Relaxed structures from a DFT study of As on P's site at the coherent twin boundary on (111) in GaP (F-43m); a rotation twin

They can include metastable forms, forms that only their symmetry keeps from distorting, and reference structures, such as a clean host or a free molecule. Many lattices were held, and may come from another functional. Learned potentials proposed many of the starting structures, and made any amorphous part.

A periodic cell with the fault and a point defect at one site (1 As, 144 Ga and 143 P atoms), relaxed in r2SCAN:
288
Lattice="11.5961 -6.695 0 0 13.3901 0 0 0 37.8991" pbc="T T T"
P 3.864 -0.011 2.339
P 1.923 3.351 2.34
P 5.805 3.352 2.339
P 9.662 -3.348 2.352
P 7.73 -0.001 2.352
P 11.594 -0.001 2.353
P 9.662 3.347 2.352
P 3.864 6.695 2.353
P 7.729 6.694 2.352
P 11.593 6.694 2.353
P 1.931 10.041 2.352
P 5.796 10.041 2.353
Ga 11.594 -4.465 3.142
Ga 5.798 -1.117 3.142
Ga 9.662 -1.117 3.143
Ga 3.865 2.23 3.083
Ga 7.73 2.229 3.142
Ga 11.594 2.231 3.142
Ga 1.932 5.579 3.142
Ga 5.795 5.58 3.142
Ga 9.661 5.578 3.143
Ga 3.863 8.927 3.143
Ga 7.729 8.926 3.142
Ga 1.929 12.273 3.142
P 11.577 -4.464 5.51
P 5.803 -1.13 5.51
P 9.662 -1.117 5.51
As 3.862 2.231 5.51
P 7.743 2.231 5.511
P 11.593 2.231 5.509
P 1.922 5.593 5.511
P 5.802 5.593 5.511
P 9.658 5.578 5.511
P 3.862 8.929 5.511
P 7.727 8.926 5.509
P 1.921 12.26 5.511
Ga 3.862 -2.231 6.302
Ga 7.734 -2.238 6.3
Ga 11.593 -2.232 6.302
Ga 1.881 1.087 6.319
Ga 5.843 1.088 6.32
Ga 9.669 1.113 6.3
Ga 3.862 4.518 6.32
Ga 7.727 4.463 6.302
Ga 11.586 4.456 6.3
Ga 1.928 7.82 6.301
Ga 5.797 7.819 6.3
Ga 9.651 7.809 6.3
P 7.729 -2.232 8.667
P 11.592 -2.231 8.667
P 1.919 1.111 8.68
P 5.803 1.111 8.68
P 9.661 1.115 8.667
P 3.862 4.474 8.68
P 7.727 4.464 8.668
P 11.59 4.463 8.667
P 1.93 7.813 8.667
P 5.793 7.813 8.667
P 9.658 7.81 8.667
P 3.861 11.158 8.667
Ga 5.796 -3.346 9.462
Ga 9.66 -3.349 9.461
Ga 3.861 -0.001 9.46
Ga 7.734 -0.004 9.471
Ga 11.594 0.002 9.462
Ga 1.927 3.349 9.46
Ga 5.796 3.349 9.461
Ga 9.66 3.346 9.462
Ga 3.862 6.703 9.471
Ga 7.725 6.696 9.461
Ga 11.585 6.691 9.472
Ga 1.927 10.044 9.461
P 5.795 -3.346 11.841
P 9.66 -3.348 11.84
P 3.861 0 11.839
P 7.73 -0.002 11.847
P 11.594 0.001 11.841
P 1.929 3.348 11.839
P 5.794 3.348 11.84
P 9.659 3.347 11.841
P 3.862 6.699 11.847
P 7.726 6.696 11.84
P 11.589 6.694 11.847
P 1.928 10.044 11.84
Ga 7.728 -2.233 12.633
Ga 11.592 -2.232 12.631
Ga 1.928 1.116 12.63
Ga 5.795 1.116 12.63
Ga 9.661 1.116 12.634
Ga 3.861 4.464 12.63
Ga 7.726 4.464 12.631
Ga 11.591 4.462 12.634
Ga 1.928 7.813 12.633
Ga 5.795 7.813 12.634
Ga 9.657 7.811 12.634
Ga 3.861 11.159 12.631
P 3.862 -2.231 14.996
P 7.728 -2.232 14.998
P 11.593 -2.231 14.996
P 1.93 1.117 14.995
P 5.795 1.116 14.995
P 9.661 1.117 14.998
P 3.863 4.464 14.996
P 7.728 4.464 14.996
P 11.593 4.463 14.998
P 1.929 7.812 14.998
P 5.796 7.812 14.998
P 9.66 7.812 14.998
Ga 7.728 -4.463 15.787
Ga 11.593 -4.463 15.784
Ga 1.93 -1.115 15.784
Ga 5.795 -1.115 15.784
Ga 9.661 -1.116 15.785
Ga 3.862 2.232 15.783
Ga 7.728 2.232 15.784
Ga 11.593 2.232 15.787
Ga 1.93 5.58 15.784
Ga 5.795 5.58 15.784
Ga 9.66 5.579 15.785
Ga 3.862 8.928 15.785
P 3.865 2.232 18.15
P 1.932 5.58 18.15
P 7.73 -4.463 18.153
P 1.932 -1.115 18.15
P 5.798 -1.115 18.15
P 9.663 -1.115 18.151
P 0 2.232 18.15
P 7.73 2.232 18.15
P 5.798 5.58 18.15
P 9.663 5.58 18.151
P 0 8.928 18.152
P 3.865 8.928 18.151
Ga 5.798 -3.347 18.94
Ga 9.664 -3.347 18.939
Ga 0 0.001 18.939
Ga 3.865 0.001 18.938
Ga 7.73 0.001 18.938
Ga 1.933 3.348 18.938
Ga 5.798 3.348 18.939
Ga 9.663 3.348 18.939
Ga 0 6.695 18.94
Ga 3.865 6.696 18.938
Ga 7.73 6.695 18.939
Ga 1.932 10.044 18.939
P 5.8 -3.347 21.306
P 9.666 -3.348 21.305
P 0.002 0 21.305
P 3.867 0 21.305
P 7.733 0 21.305
P 1.935 3.347 21.304
P 5.8 3.347 21.305
P 9.665 3.347 21.305
P 0.002 6.695 21.306
P 3.867 6.695 21.305
P 7.733 6.695 21.305
P 1.935 10.043 21.305
Ga 9.665 -5.579 22.093
Ga 3.867 -2.232 22.094
Ga 7.733 -2.232 22.093
Ga 1.935 1.116 22.093
Ga 5.8 1.115 22.093
Ga 9.665 1.116 22.093
Ga 0.002 4.463 22.093
Ga 3.867 4.463 22.093
Ga 7.733 4.463 22.094
Ga 1.935 7.811 22.093
Ga 5.8 7.81 22.093
Ga 0.002 11.158 22.093
P 9.667 -5.58 24.46
P 3.869 -2.232 24.46
P 7.734 -2.232 24.46
P 1.936 1.115 24.459
P 5.801 1.115 24.46
P 9.667 1.115 24.46
P 0.003 4.463 24.46
P 3.869 4.463 24.459
P 7.734 4.463 24.46
P 1.936 7.81 24.46
P 5.801 7.81 24.46
P 0.003 11.158 24.46
Ga 7.734 -4.464 25.247
Ga 1.936 -1.116 25.248
Ga 5.801 -1.116 25.248
Ga 9.667 -1.117 25.248
Ga 0.003 2.231 25.247
Ga 3.868 2.231 25.248
Ga 7.734 2.231 25.248
Ga 1.936 5.578 25.248
Ga 5.801 5.579 25.248
Ga 9.666 5.578 25.248
Ga 0.003 8.926 25.248
Ga 3.868 8.926 25.248
P 7.734 -4.464 27.613
P 1.936 -1.117 27.613
P 5.801 -1.117 27.613
P 9.667 -1.117 27.613
P 0.003 2.231 27.613
P 3.869 2.231 27.613
P 7.734 2.231 27.613
P 1.936 5.578 27.613
P 5.801 5.578 27.613
P 9.667 5.578 27.613
P 0.003 8.926 27.613
P 3.869 8.926 27.613
Ga 5.801 -3.348 28.407
Ga 9.667 -3.349 28.406
Ga 0.003 -0.001 28.406
Ga 3.868 -0.001 28.406
Ga 7.734 -0.001 28.406
Ga 1.936 3.347 28.406
Ga 5.801 3.347 28.407
Ga 9.667 3.347 28.406
Ga 0.003 6.694 28.407
Ga 3.868 6.694 28.406
Ga 7.734 6.694 28.406
Ga 1.936 10.041 28.406
P 5.802 -3.349 30.785
P 9.667 -3.349 30.784
P 0.004 -0.001 30.784
P 3.869 -0.001 30.784
P 7.734 -0.001 30.783
P 1.936 3.347 30.784
P 5.801 3.347 30.785
P 9.667 3.347 30.784
P 0.003 6.694 30.785
P 3.869 6.694 30.783
P 7.734 6.694 30.784
P 1.936 10.041 30.784
Ga 7.734 -4.465 31.575
Ga 1.936 -1.117 31.574
Ga 5.802 -1.117 31.574
Ga 9.666 -1.116 31.574
Ga 0.003 2.231 31.574
Ga 3.869 2.231 31.575
Ga 7.735 2.23 31.574
Ga 1.936 5.578 31.574
Ga 5.801 5.579 31.574
Ga 9.668 5.579 31.573
Ga 0.003 8.926 31.575
Ga 3.869 8.925 31.574
P 7.733 -4.465 33.94
P 1.935 -1.117 33.939
P 5.8 -1.118 33.939
P 9.664 -1.116 33.938
P 0.002 2.231 33.939
P 3.867 2.23 33.94
P 7.733 2.231 33.939
P 1.935 5.578 33.939
P 5.801 5.578 33.939
P 9.667 5.579 33.938
P 0.002 8.926 33.94
P 3.868 8.923 33.938
Ga 9.666 -5.58 34.728
Ga 7.733 -2.233 34.728
Ga 1.935 1.115 34.727
Ga 5.801 1.114 34.727
Ga 9.665 1.115 34.728
Ga 0 4.463 34.724
Ga 3.867 4.463 34.727
Ga 7.736 4.464 34.724
Ga 1.935 7.81 34.728
Ga 5.801 7.809 34.728
Ga 0.003 11.157 34.728
Ga 3.867 11.155 34.724
P 9.664 -5.58 37.095
P 7.73 -2.233 37.095
P 11.592 -2.231 37.089
P 1.933 1.114 37.094
P 5.798 1.114 37.093
P 9.663 1.115 37.095
P 3.866 4.462 37.093
P 7.736 4.464 37.089
P 1.933 7.809 37.095
P 5.799 7.808 37.095
P 0.001 11.157 37.095
P 3.865 11.152 37.089
Ga 9.663 -3.348 37.884
Ga 0.001 -0.001 37.884
Ga 3.866 -0.008 37.875
Ga 7.731 -0.001 37.884
Ga 1.927 3.35 37.875
Ga 5.805 3.349 37.874
Ga 9.664 3.346 37.884
Ga 0 6.694 37.884
Ga 3.866 6.693 37.884
Ga 7.732 6.694 37.884
Ga 1.933 10.04 37.884
Ga 5.798 10.04 37.884

A periodic cell with the fault and a point defect at one site (1 As, 144 Ga and 143 P atoms), relaxed in r2SCAN:
288
Lattice="11.5961 -6.695 0 0 13.3901 0 0 0 37.8991" pbc="T T T"
P 5.8 -3.348 2.354
P 9.665 -3.348 2.353
P 0.002 -0.001 2.354
P 3.867 -0.001 2.354
P 7.733 -0.001 2.353
P 1.935 3.347 2.354
P 5.8 3.347 2.354
P 9.665 3.347 2.353
P 0.002 6.694 2.354
P 3.867 6.694 2.353
P 7.733 6.694 2.353
P 1.935 10.042 2.353
Ga 7.733 -4.464 3.141
Ga 1.935 -1.117 3.142
Ga 5.8 -1.116 3.142
Ga 9.665 -1.117 3.142
Ga 0.002 2.231 3.142
Ga 3.867 2.231 3.142
Ga 7.733 2.231 3.142
Ga 1.935 5.578 3.142
Ga 5.8 5.579 3.142
Ga 9.665 5.578 3.142
Ga 0.002 8.926 3.141
Ga 3.867 8.926 3.142
P 7.733 -4.465 5.507
P 1.935 -1.117 5.509
P 5.801 -1.117 5.509
P 9.666 -1.117 5.508
P 0.002 2.23 5.509
P 3.868 2.23 5.509
P 7.733 2.23 5.509
P 1.935 5.578 5.509
P 5.801 5.578 5.509
P 9.666 5.578 5.508
P 0.003 8.926 5.507
P 3.868 8.925 5.508
Ga 9.665 -5.58 6.296
Ga 3.868 -2.233 6.297
Ga 7.734 -2.233 6.296
Ga 1.935 1.115 6.297
Ga 5.801 1.114 6.297
Ga 9.667 1.115 6.296
Ga 0.003 4.462 6.297
Ga 3.868 4.462 6.297
Ga 7.734 4.462 6.297
Ga 1.935 7.81 6.296
Ga 5.801 7.81 6.296
Ga 0.003 11.157 6.296
P 9.664 -5.58 8.661
P 3.867 -2.233 8.662
P 7.733 -2.234 8.661
P 1.934 1.115 8.662
P 5.8 1.114 8.662
P 9.667 1.115 8.661
P 0.001 4.462 8.662
P 3.867 4.463 8.662
P 7.733 4.462 8.662
P 1.934 7.811 8.661
P 5.801 7.81 8.661
P 0.002 11.156 8.661
Ga 5.8 -3.348 9.456
Ga 9.665 -3.349 9.456
Ga 3.867 -0.002 9.455
Ga 7.735 -0.002 9.452
Ga 1.934 3.347 9.455
Ga 5.801 3.347 9.455
Ga 9.665 3.346 9.456
Ga 0.002 6.694 9.456
Ga 3.867 6.696 9.452
Ga 7.732 6.694 9.456
Ga 1.935 10.042 9.456
Ga 0 13.388 9.452
P 5.799 -3.348 11.835
P 9.665 -3.349 11.835
P 3.866 -0.001 11.833
P 7.736 -0.004 11.829
P 1.933 3.347 11.833
P 5.799 3.347 11.833
P 9.664 3.346 11.835
P 0.002 6.694 11.835
P 3.866 6.7 11.829
P 7.731 6.694 11.835
P 11.592 6.692 11.829
P 1.933 10.042 11.835
Ga 3.866 -2.232 12.625
Ga 7.732 -2.233 12.625
Ga 1.928 1.112 12.616
Ga 5.805 1.111 12.616
Ga 9.665 1.114 12.625
Ga 0.001 4.462 12.625
Ga 3.866 4.469 12.616
Ga 7.732 4.462 12.625
Ga 1.934 7.811 12.625
Ga 5.799 7.81 12.625
Ga 9.663 7.809 12.625
Ga 0 11.157 12.625
P 9.664 -5.58 14.991
P 7.73 -2.232 14.991
P 11.595 -2.231 14.991
P 1.924 1.111 14.978
P 5.807 1.111 14.978
P 9.664 1.116 14.991
P 3.865 4.473 14.978
P 7.732 4.464 14.991
P 1.933 7.81 14.991
P 5.798 7.81 14.991
P 0 11.158 14.991
P 3.865 11.156 14.991
Ga 3.865 2.231 15.721
Ga 7.731 -4.464 15.779
Ga 1.934 -1.118 15.78
Ga 5.797 -1.117 15.78
Ga 9.662 -1.116 15.781
Ga -0.001 2.233 15.78
Ga 7.731 2.233 15.78
Ga 1.931 5.578 15.78
Ga 5.799 5.579 15.78
Ga 9.664 5.579 15.781
Ga 0 8.927 15.779
Ga 3.865 8.925 15.781
P 7.73 -4.464 18.146
P 11.579 -4.463 18.148
P 5.804 -1.13 18.149
P 9.66 -1.115 18.148
As 3.864 2.231 18.149
P 7.746 2.232 18.149
P 1.922 5.592 18.149
P 5.806 5.592 18.148
P 9.664 5.58 18.148
P -0.001 8.927 18.146
P 3.864 8.923 18.148
P 1.924 12.26 18.148
Ga 9.653 -3.345 18.939
Ga -0.001 0 18.94
Ga 7.728 0 18.939
Ga 11.587 0.007 18.939
Ga 9.672 3.35 18.938
Ga 3.864 6.693 18.939
Ga 7.736 6.702 18.938
Ga 1.929 10.033 18.939
Ga 5.799 10.032 18.939
Ga 3.863 -0.056 18.959
Ga 1.882 3.375 18.959
Ga 5.845 3.375 18.958
P 11.594 -6.695 21.306
P 9.66 -3.346 21.307
P 3.864 -0.01 21.32
P 7.73 0 21.306
P 11.593 0.001 21.307
P 9.663 3.35 21.306
P 1.922 3.353 21.32
P 5.805 3.353 21.32
P 3.864 6.696 21.306
P 7.731 6.696 21.306
P 1.932 10.041 21.306
P 5.796 10.041 21.307
Ga 9.661 -5.577 22.096
Ga 7.728 -2.232 22.096
Ga 11.588 -2.228 22.106
Ga 1.929 1.115 22.095
Ga 5.798 1.115 22.095
Ga 9.661 1.118 22.095
Ga 3.863 4.466 22.095
Ga 7.735 4.468 22.105
Ga 1.93 7.81 22.096
Ga 5.797 7.81 22.096
Ga 0 11.158 22.096
Ga 3.863 11.152 22.106
P 9.662 -5.578 24.463
P 7.728 -2.231 24.463
P 11.591 -2.229 24.47
P 1.931 1.116 24.463
P 5.797 1.117 24.462
P 9.661 1.117 24.462
P 3.864 4.464 24.462
P 7.733 4.466 24.469
P 1.931 7.811 24.463
P 5.797 7.811 24.462
P -0.001 11.159 24.462
P 3.864 11.155 24.47
Ga 7.729 -4.463 25.251
Ga 11.594 -4.462 25.252
Ga 1.931 -1.115 25.252
Ga 5.796 -1.115 25.252
Ga 9.659 -1.114 25.254
Ga 3.863 2.232 25.25
Ga 7.729 2.232 25.252
Ga 11.594 2.233 25.251
Ga 1.931 5.58 25.252
Ga 5.796 5.58 25.252
Ga 9.664 5.582 25.254
Ga 3.863 8.924 25.254
P 7.73 -4.463 27.616
P 1.932 -1.115 27.617
P 5.797 -1.115 27.617
P 9.661 -1.114 27.618
P -0.001 2.232 27.617
P 3.865 2.232 27.616
P 7.73 2.232 27.617
P 1.932 5.58 27.617
P 5.797 5.58 27.617
P 9.664 5.581 27.619
P -0.001 8.927 27.616
P 3.865 8.926 27.619
Ga 5.797 -3.347 28.411
Ga 9.662 -3.347 28.41
Ga 0 0.001 28.412
Ga 3.864 0.001 28.41
Ga 7.729 0.001 28.412
Ga 1.932 3.348 28.41
Ga 5.797 3.348 28.411
Ga 9.663 3.348 28.41
Ga -0.001 6.696 28.411
Ga 3.865 6.695 28.412
Ga 7.73 6.696 28.41
Ga 1.932 10.043 28.41
P 5.797 -3.347 30.789
P 9.663 -3.347 30.788
P -0.001 0.001 30.79
P 3.865 0.001 30.788
P 7.73 0.001 30.79
P 1.932 3.348 30.788
P 5.797 3.348 30.789
P 9.663 3.348 30.788
P -0.001 6.696 30.789
P 3.865 6.695 30.79
P 7.73 6.696 30.788
P 1.932 10.043 30.788
Ga 7.73 -4.463 31.579
Ga 1.932 -1.115 31.579
Ga 5.797 -1.115 31.579
Ga 9.663 -1.115 31.579
Ga -0.001 2.233 31.579
Ga 3.865 2.232 31.579
Ga 7.73 2.232 31.579
Ga 1.932 5.579 31.579
Ga 5.798 5.58 31.579
Ga 9.663 5.58 31.579
Ga -0.001 8.927 31.579
Ga 3.865 8.927 31.579
P 7.731 -4.463 33.944
P 1.933 -1.116 33.944
P 5.798 -1.116 33.944
P 9.663 -1.116 33.944
P 0 2.232 33.944
P 3.865 2.232 33.944
P 7.731 2.232 33.944
P 1.932 5.579 33.944
P 5.798 5.579 33.944
P 9.663 5.579 33.944
P 0 8.927 33.944
P 3.865 8.927 33.944
Ga 9.663 -5.579 34.731
Ga 3.865 -2.232 34.732
Ga 7.731 -2.232 34.731
Ga 1.933 1.116 34.731
Ga 5.798 1.116 34.732
Ga 9.663 1.116 34.731
Ga 0 4.463 34.732
Ga 3.865 4.463 34.732
Ga 7.731 4.463 34.732
Ga 1.933 7.811 34.731
Ga 5.798 7.81 34.731
Ga 0 11.158 34.731
P 9.665 -5.58 37.098
P 3.866 -2.232 37.098
P 7.732 -2.232 37.098
P 1.934 1.115 37.098
P 5.799 1.115 37.098
P 9.665 1.115 37.098
P 0.001 4.463 37.098
P 3.867 4.463 37.098
P 7.732 4.463 37.098
P 1.934 7.81 37.098
P 5.799 7.81 37.098
P 0.001 11.158 37.098
Ga 5.799 -3.348 37.886
Ga 9.665 -3.348 37.886
Ga 0.001 0 37.887
Ga 3.867 0 37.886
Ga 7.732 0 37.886
Ga 1.934 3.347 37.886
Ga 5.799 3.347 37.887
Ga 9.665 3.347 37.886
Ga 0.001 6.695 37.886
Ga 3.867 6.695 37.886
Ga 7.732 6.695 37.886
Ga 1.934 10.042 37.886

A periodic cell with the fault and a point defect at one site (1 As, 144 Ga and 143 P atoms), relaxed in r2SCAN:
288
Lattice="11.5961 -6.695 0 0 13.3901 0 0 0 37.8991" pbc="T T T"
P 5.801 -3.35 2.355
P 9.658 -3.335 2.354
As 0.002 0 2.355
P 3.883 -0.001 2.355
P 7.732 0 2.353
P 5.799 3.347 2.355
P 9.657 3.335 2.354
P 1.942 3.36 2.355
P 0.001 6.697 2.355
P 3.867 6.694 2.353
P 7.718 6.694 2.354
P 1.942 10.03 2.354
Ga 7.733 -4.464 3.146
Ga 5.809 -1.119 3.144
Ga 9.662 -1.108 3.144
Ga 3.867 2.231 3.147
Ga 7.727 2.225 3.145
Ga 1.937 5.587 3.145
Ga 5.792 5.577 3.145
Ga 0.002 8.928 3.146
Ga 3.873 8.919 3.144
Ga 1.982 -1.143 3.165
Ga 0.002 2.286 3.164
Ga 9.619 5.552 3.164
P 7.733 -4.464 5.513
P 1.945 -1.122 5.526
P 5.802 -1.118 5.513
P 9.666 -1.115 5.512
P 0.003 2.24 5.526
P 3.869 2.231 5.513
P 7.732 2.231 5.513
P 1.935 5.58 5.513
P 5.8 5.577 5.513
P 9.658 5.574 5.525
P 0.003 8.925 5.512
P 3.869 8.925 5.513
Ga 9.665 -5.579 6.301
Ga 3.874 -2.237 6.311
Ga 7.735 -2.232 6.301
Ga 1.938 1.116 6.302
Ga 5.802 1.113 6.302
Ga 9.665 1.116 6.302
Ga 0.003 4.469 6.311
Ga 3.867 4.463 6.302
Ga 7.729 4.459 6.311
Ga 1.936 7.811 6.302
Ga 5.801 7.808 6.302
Ga 0.004 11.156 6.301
P 9.667 -5.58 8.668
P 3.873 -2.235 8.674
P 7.735 -2.233 8.667
P 1.937 1.115 8.668
P 5.801 1.114 8.668
P 9.666 1.116 8.668
P 0.004 4.466 8.674
P 3.868 4.462 8.668
P 7.731 4.46 8.674
P 1.936 7.81 8.668
P 5.802 7.809 8.668
P 0.004 11.157 8.667
Ga 5.805 -3.351 9.465
Ga 9.667 -3.348 9.462
Ga 0.004 -0.001 9.461
Ga 3.87 -0.002 9.462
Ga 7.735 -0.001 9.462
Ga 1.936 3.347 9.462
Ga 5.799 3.345 9.465
Ga 9.667 3.346 9.463
Ga 0.003 6.697 9.465
Ga 3.869 6.694 9.462
Ga 7.734 6.694 9.462
Ga 1.937 10.041 9.462
P 5.802 -3.349 11.842
P 9.666 -3.348 11.84
P 0.003 0 11.84
P 3.868 -0.001 11.841
P 7.733 -0.001 11.84
P 1.935 3.347 11.84
P 5.8 3.346 11.843
P 9.666 3.347 11.841
P 0.002 6.695 11.842
P 3.868 6.694 11.84
P 7.733 6.694 11.841
P 1.935 10.042 11.84
Ga 9.666 -5.58 12.63
Ga 3.868 -2.233 12.63
Ga 7.734 -2.232 12.631
Ga 1.935 1.115 12.631
Ga 5.801 1.114 12.631
Ga 9.665 1.116 12.631
Ga 0.002 4.463 12.63
Ga 3.867 4.463 12.632
Ga 7.733 4.463 12.63
Ga 1.936 7.811 12.631
Ga 5.8 7.809 12.631
Ga 0.003 11.158 12.63
P 9.665 -5.579 14.995
P 3.867 -2.232 14.995
P 7.732 -2.232 14.996
P 1.934 1.116 14.996
P 5.799 1.115 14.996
P 9.665 1.116 14.996
P 0.001 4.463 14.995
P 3.866 4.463 14.996
P 7.732 4.463 14.995
P 1.934 7.811 14.996
P 5.799 7.81 14.996
P 0.001 11.158 14.995
Ga 7.732 -4.464 15.783
Ga 1.934 -1.116 15.783
Ga 5.799 -1.116 15.784
Ga 9.664 -1.116 15.783
Ga 0.001 2.232 15.783
Ga 3.866 2.231 15.783
Ga 7.732 2.231 15.783
Ga 1.934 5.579 15.784
Ga 5.799 5.579 15.784
Ga 9.664 5.579 15.783
Ga 0.001 8.927 15.783
Ga 3.866 8.927 15.783
P 7.731 -4.463 18.149
P 1.933 -1.115 18.149
P 5.798 -1.116 18.15
P 9.664 -1.115 18.15
P 0 2.232 18.149
P 3.865 2.232 18.15
P 7.731 2.232 18.15
P 1.933 5.58 18.15
P 5.798 5.579 18.15
P 9.664 5.58 18.149
P 0 8.927 18.149
P 3.865 8.927 18.15
Ga 5.798 -3.347 18.938
Ga 9.663 -3.347 18.937
Ga 0 0 18.938
Ga 3.865 0 18.938
Ga 7.731 0 18.937
Ga 1.932 3.348 18.937
Ga 5.798 3.348 18.938
Ga 9.663 3.348 18.937
Ga 0 6.696 18.938
Ga 3.865 6.696 18.937
Ga 7.731 6.695 18.937
Ga 1.932 10.043 18.937
P 11.595 -6.694 21.305
P 5.797 -3.347 21.305
P 9.662 -3.347 21.304
P 3.864 0.001 21.304
P 7.73 0.001 21.304
P 1.932 3.348 21.304
P 5.797 3.348 21.305
P 9.662 3.348 21.304
P -0.001 6.696 21.305
P 3.864 6.696 21.304
P 7.73 6.696 21.304
P 1.932 10.043 21.304
Ga 9.662 -5.578 22.093
Ga 3.864 -2.231 22.093
Ga 7.73 -2.231 22.092
Ga 11.595 -2.231 22.093
Ga 1.932 1.117 22.093
Ga 5.797 1.116 22.093
Ga 9.662 1.117 22.092
Ga 3.864 4.464 22.093
Ga 7.73 4.464 22.093
Ga 11.595 4.464 22.093
Ga 1.932 7.812 22.092
Ga 5.797 7.811 22.092
P 9.661 -5.578 24.459
P 3.863 -2.231 24.459
P 7.729 -2.231 24.459
P 11.594 -2.231 24.459
P 1.931 1.117 24.459
P 5.796 1.117 24.459
P 9.661 1.117 24.459
P 3.863 4.464 24.459
P 7.729 4.464 24.459
P 11.594 4.464 24.459
P 1.931 7.812 24.459
P 5.796 7.812 24.459
Ga 7.729 -4.463 25.247
Ga 11.594 -4.462 25.247
Ga 1.931 -1.115 25.247
Ga 5.796 -1.115 25.246
Ga 9.661 -1.115 25.246
Ga 3.863 2.232 25.247
Ga 7.729 2.232 25.247
Ga 11.594 2.233 25.247
Ga 1.931 5.58 25.247
Ga 5.796 5.58 25.247
Ga 9.661 5.58 25.247
Ga 3.863 8.927 25.247
P 7.728 -4.462 27.612
P 11.593 -4.462 27.612
P 1.93 -1.115 27.612
P 5.795 -1.114 27.612
P 9.66 -1.115 27.611
P 3.863 2.233 27.613
P 7.728 2.233 27.612
P 11.593 2.233 27.612
P 1.93 5.58 27.612
P 5.795 5.581 27.612
P 9.66 5.58 27.612
P 3.862 8.928 27.612
Ga 11.593 -6.694 28.406
Ga 5.794 -3.346 28.405
Ga 9.66 -3.346 28.405
Ga 3.863 0.001 28.406
Ga 7.728 0.001 28.406
Ga 11.593 0 28.405
Ga 1.93 3.349 28.406
Ga 5.796 3.349 28.405
Ga 9.66 3.349 28.406
Ga 3.862 6.696 28.406
Ga 7.727 6.696 28.406
Ga 1.93 10.044 28.405
P 11.594 -6.694 30.784
P 5.794 -3.346 30.782
P 9.661 -3.346 30.783
P 3.863 0.001 30.784
P 7.728 0.001 30.784
P 11.594 -0.001 30.783
P 1.931 3.349 30.784
P 5.797 3.35 30.783
P 9.661 3.348 30.784
P 3.863 6.696 30.785
P 7.728 6.696 30.784
P 1.93 10.043 30.783
Ga 7.727 -4.461 31.57
Ga 11.594 -4.461 31.574
Ga 1.931 -1.115 31.573
Ga 5.796 -1.114 31.575
Ga 9.661 -1.115 31.574
Ga 3.865 2.234 31.571
Ga 7.729 2.232 31.575
Ga 11.594 2.231 31.571
Ga 1.931 5.58 31.575
Ga 5.796 5.581 31.575
Ga 9.661 5.58 31.574
Ga 3.863 8.928 31.575
P 7.725 -4.46 33.934
P 1.932 -1.115 33.938
P 5.796 -1.115 33.94
P 9.662 -1.116 33.94
P -0.001 2.233 33.938
P 3.868 2.235 33.935
P 7.73 2.233 33.94
P 11.594 2.227 33.934
P 1.932 5.579 33.94
P 5.797 5.58 33.94
P 9.662 5.58 33.938
P 3.863 8.927 33.94
Ga 9.657 -5.575 34.719
Ga 3.864 -2.231 34.728
Ga 7.729 -2.231 34.728
Ga 11.595 -2.231 34.728
Ga 1.938 1.12 34.72
Ga 5.797 1.116 34.728
Ga 9.662 1.116 34.728
Ga 3.865 4.465 34.729
Ga 7.73 4.464 34.728
Ga 1.931 7.811 34.728
Ga 5.797 7.812 34.728
Ga -0.001 11.152 34.719
P 9.656 -5.574 37.082
P 3.867 -2.233 37.096
P 7.731 -2.232 37.096
P 1.942 1.121 37.083
P 5.798 1.116 37.096
P 9.663 1.116 37.096
P 0.001 4.465 37.096
P 3.866 4.463 37.096
P 7.73 4.463 37.096
P 1.932 7.811 37.096
P 5.799 7.81 37.095
P 0.001 11.149 37.083
Ga 0.001 0 37.827
Ga 5.799 -3.348 37.887
Ga 9.666 -3.346 37.885
Ga 3.867 -0.002 37.885
Ga 7.731 0 37.884
Ga 1.932 3.349 37.885
Ga 5.798 3.347 37.887
Ga 9.662 3.348 37.885
Ga 0 6.697 37.887
Ga 3.866 6.695 37.884
Ga 7.731 6.694 37.885
Ga 1.935 10.043 37.885
